Relaxed surfaces of MgHgSe2 (I-42d)

Miller indices refer to the conventional cell with roughly a = 6.0 Å, c = 12.1 Å. A slab's termination, or an adsorbate's site, needn't be the most stable one. Unless it was free, the lattice is the bulk crystal's, which may come from another functional.

A (114) slab (10 Hg, 10 Mg and 20 Se atoms), relaxed in r2SCAN+rVV10 with the first 12 atoms held:
40
Lattice="8.4999 0 0 4.25 10.4469 0 0 0 26.6743" pbc="T T F"
Hg 6.375 7.026 12.102
Mg 10.625 7.026 12.102
Se 10.69 9.585 12.14
Se 6.31 9.69 12.064
Hg 4.25 0.073 13.337
Mg 8.5 0.073 13.337
Se 4.315 2.738 13.299
Se 8.435 2.632 13.375
Se 10.56 6.232 14.535
Hg 2.125 3.568 14.573
Mg 6.375 3.568 14.573
Se 6.44 6.127 14.61
Se 6.659 6.208 7.154
Hg 5.236 8.136 7.785
Se 8.414 9.9 8.194
Se 4.297 10.351 8.191
Mg 8.336 7.488 8.592
Se 2.159 2.848 9.425
Mg 6.303 5.178 9.429
Se 6.144 2.707 9.632
Hg 10.564 10.23 9.578
Mg 2.207 0.326 9.651
Se 4.224 6.148 10.734
Se 8.545 6.138 10.739
Hg 8.498 2.981 10.754
Mg 4.054 3.516 10.921
Mg 8.531 7.139 15.763
Se 4.418 9.512 15.803
Se 8.434 9.713 15.851
Hg 4.191 6.717 16.001
Hg 6.624 0.466 16.427
Mg 2.068 0.459 16.975
Se 1.527 2.926 17.009
Se 6.212 2.875 17.059
Mg 3.847 2.999 17.952
Se 8.912 6.531 18.336
Se 4.069 5.671 18.449
Hg 6.515 5.866 18.409
Hg 8.332 8.913 18.933
Se 3.113 0.669 19.369

A (114) slab (16 Hg, 16 Mg and 32 Se atoms), relaxed in r2SCAN+rVV10 with the first 12 atoms held:
64
Lattice="8.4999 0 0 4.25 10.4469 0 0 0 34.0869" pbc="T T F"
Hg 4.25 7.062 15.808
Mg 8.5 7.062 15.808
Se 8.435 9.621 15.846
Se 4.315 9.727 15.77
Mg 2.125 0.11 17.043
Hg 6.375 0.11 17.043
Se 6.31 2.775 17.006
Se 2.19 2.669 17.081
Se 8.565 6.269 18.241
Mg 4.25 3.604 18.279
Hg 8.5 3.604 18.279
Se 4.185 6.163 18.317
Se 6.644 6.241 7.16
Hg 5.233 8.181 7.779
Se 8.48 9.951 8.14
Se 4.275 10.394 8.159
Mg 8.317 7.545 8.589
Mg 6.34 5.193 9.443
Mg 2.234 0.438 9.49
Se 2.233 2.968 9.46
Hg 10.567 10.26 9.639
Se 6.222 2.722 9.76
Se 4.254 6.151 10.733
Hg 8.601 3.087 10.824
Se 8.463 6.238 10.759
Mg 4.125 3.521 11.028
Se 6.317 9.866 11.931
Mg 10.638 6.958 12.006
Hg 6.252 7.246 12.164
Se 10.713 9.528 12.161
Hg 4.25 0.043 13.322
Mg 8.521 0.091 13.34
Se 8.398 2.639 13.435
Se 4.263 2.714 13.418
Se 10.559 6.258 14.484
Hg 2.067 3.605 14.601
Mg 6.338 3.597 14.582
Se 6.439 6.166 14.576
Mg 10.634 7.133 19.477
Se 6.3 9.724 19.463
Hg 6.376 7.043 19.576
Se 10.727 9.677 19.557
Hg 4.244 0.198 20.614
Se 4.358 2.859 20.713
Mg 0.045 0.084 20.836
Se 8.393 2.642 20.764
Se 10.511 6.266 21.86
Hg 2.163 3.483 21.996
Mg 6.422 3.64 22.088
Se 6.421 6.218 22.121
Mg 8.557 7.244 23.144
Se 8.344 9.816 23.174
Se 4.373 9.567 23.286
Hg 4.06 6.732 23.397
Hg 6.487 0.459 23.81
Mg 2.018 0.545 24.421
Se 1.533 3.031 24.436
Se 6.245 2.888 24.531
Mg 3.87 3.078 25.375
Se 8.938 6.634 25.711
Hg 6.536 5.962 25.779
Se 4.092 5.741 25.868
Hg 8.347 9.006 26.309
Se 3.12 0.749 26.783

A (103) slab (16 Hg, 16 Mg and 32 Se atoms), relaxed in r2SCAN+rVV10 with the first 22 atoms held:
64
Lattice="11.2783 0 0 3.203 11.5861 0 0 0 27.7526" pbc="T T F"
Mg 8.978 0.636 11.777
Mg 10.579 6.429 11.777
Se 11.373 1.437 12.197
Se 12.974 7.231 12.197
Mg 3.339 5.313 12.617
Mg 4.94 11.106 12.617
Se 4.083 0.43 13.088
Se 5.684 6.223 13.088
Hg 7.376 4.197 13.457
Hg 8.978 9.99 13.457
Se 9.82 5.175 13.876
Se 11.422 10.968 13.876
Hg 11.414 3.08 14.296
Hg 13.016 8.873 14.296
Se 2.628 3.95 14.664
Se 4.23 9.743 14.664
Mg 4.173 1.964 15.136
Mg 5.775 7.757 15.136
Se 6.568 2.766 15.555
Se 8.17 8.559 15.555
Mg 8.211 0.848 15.975
Mg 9.813 6.641 15.975
Se 7.814 2.333 7.099
Hg 10.1 1.675 7.522
Se 1.311 1.538 7.718
Se 2.649 7.275 7.829
Se 6.681 6.126 8.534
Se 4.887 0.23 8.627
Hg 12.045 5.967 8.651
Mg 4.278 5.614 8.855
Mg 5.689 11.215 8.917
Mg 7.899 3.927 9.009
Se 12.141 10.904 9.575
Mg 9.718 10.258 9.685
Se 10.362 4.668 9.888
Hg 1.057 2.647 10.083
Hg 13.624 8.875 10.145
Se 3.43 3.877 10.507
Se 4.926 9.534 10.595
Hg 5.044 1.64 10.831
Hg 6.593 7.293 10.835
Se 7.457 2.677 11.292
Se 9.036 8.411 11.281
Se 10.562 1.812 16.455
Se 12.156 7.552 16.484
Hg 2.391 5.33 16.94
Hg 4.051 11.278 16.896
Se 3.398 0.676 17.219
Se 4.941 6.505 17.183
Hg 8.438 10.29 17.622
Hg 6.384 4.282 17.672
Se 9.119 5.004 17.861
Mg 12.491 9.508 18.066
Se 10.743 11.301 18.178
Mg 10.832 3.087 18.746
Mg 5.135 8.41 18.814
Mg 3.551 2.529 18.916
Hg 8.326 6.973 19.1
Se 1.775 4.26 19.198
Se 3.372 10.102 19.153
Se 7.346 9.054 19.903
Se 5.58 3.543 20.058
Hg 7.772 2.362 20.271
Se 10.064 1.744 20.699

A (101) slab (12 Hg, 12 Mg and 24 Se atoms), relaxed in r2SCAN+rVV10:
48
Lattice="6.0103 0 0 0 13.553 0 0 0 30.481" pbc="T T F"
Se 1.803 10.705 7.265
Hg 1.98 8.377 7.983
Se 4.278 12.831 8.328
Se 1.26 5.987 8.367
Mg 5.935 10.873 8.931
Hg 0.045 0.845 8.985
Mg 2.767 4.502 9.619
Se 4.592 8.774 9.611
Se 1.855 2.157 10.106
Mg 0.025 6.876 10.454
Mg 3.121 13.445 10.532
Se 1.415 11.613 11.054
Se 4.675 4.796 11.195
Hg 3.165 9.643 11.573
Hg 0.022 2.653 12.214
Se 1.465 7.633 12.457
Se 4.506 0.585 12.586
Hg 3.063 5.699 13.163
Hg 0.167 12.035 13.316
Se 4.446 10.145 13.935
Se 1.671 3.513 14.043
Mg 3.084 1.429 14.54
Mg 0.061 8.245 14.52
Se 4.685 6.195 15.206
Se 1.68 12.971 15.275
Mg 0.079 4.185 15.941
Mg 3.067 10.921 15.961
Se 4.676 2.1 16.438
Se 1.441 9.021 16.546
Hg 3.172 7.131 17.165
Hg 0.057 13.467 17.318
Se 1.501 5.028 17.895
Se 4.471 11.533 18.024
Hg 3.027 2.961 18.267
Hg 0.16 9.523 18.908
Se 1.67 0.817 19.286
Se 4.42 7.553 19.427
Mg 0.116 5.721 19.949
Mg 3.03 12.291 20.027
Se 4.86 3.456 20.375
Mg 5.772 1.111 20.862
Se 1.587 10.392 20.87
Hg 3.05 4.768 21.496
Mg 2.93 8.294 21.55
Se 4.265 13.179 22.114
Se 1.273 6.335 22.153
Hg 4.985 10.789 22.498
Se 4.808 8.461 23.216
